Computed properties of Sc2NiC4 (Ibam)

Sc2NiC4 was modelled from Sc2FeC4 (Ibam; itself a constructed crystal) by replacing Fe by Ni.

VASP relaxed the cell in r2SCAN, with PBE PAW potentials (C, Sc_sv, Ni), a 520 eV cutoff, Gaussian smearing of 0.1 eV. A copy was also relaxed with PBEsol (VASP) and the machine-learned potential PET-OMat-S.

Computing times, on virtual CPUs of a shared AMD EPYC server
Method | k-points | One run
r2SCAN (VASP) | 8×8×8 | not given
PBEsol (VASP) | 8×8×8 | not given
PET-OMat-S | n/a | under 1 s on 1 CPU
PBEsol+DMFT (w2dynamics) | 8×8×8 | 14 min on 8 CPUs
One run is the wall time to compute the 14-atom cell from scratch, at fixed geometry with those k-points, plus any analysis of its bands, orbitals and charges, which differs between methods. DMFT's k-points and times are for primitive cells, which can have fewer atoms, and one run covers its bands and all the iterations of its loop.

The properties listed below are for a state with no moment on Ni. The formation energy's elemental references include diamond-cubic C. The density of states is a broadened average over interpolated bands, and can be 20% or more from the value at the Fermi level itself.

data_Sc2NiC4
_symmetry_space_group_name_H-M 'Ibam'
_symmetry_Int_Tables_number 72
_cell_length_a 7.292
_cell_length_b 8.948
_cell_length_c 4.792
_cell_angle_alpha 90
_cell_angle_beta 90
_cell_angle_gamma 90
loop_
_atom_site_label
_atom_site_fract_x
_atom_site_fract_y
_atom_site_fract_z
C1 0.1453 0.3696 0
C2 0.3204 0.4132 0
Sc1 0.3436 0.1438 0
Ni1 0 0 0.25

Formation energy (eV/atom): r2SCAN gives −0.427, PBEsol gives −0.302, PET-OMat-S gives −0.311
Volume per atom (Å³): r2SCAN gives 11.17, PBEsol gives 10.88, PET-OMat-S gives 11.23
Bulk modulus (GPa): PET-OMat-S gives 148
Density of states within 0.4 eV of E_F (states/eV per atom): r2SCAN gives 0.24, PBEsol gives 0.26

It has no band gap in r2SCAN, and the states at the Fermi level are mainly Sc d, Ni d and C p. Dynamical mean-field theory (PBEsol+DMFT in w2dynamics; U = 8.5 eV and J = 0.93 eV on Ni d) describes the paramagnet at 600 K. Such results depend on U and J. The paramagnet is a Fermi liquid. It has a mass enhancement of 1.1 and no large unscreened d moment.

At 0 K, PET-OMat-S finds no imaginary vibration at the zone centre.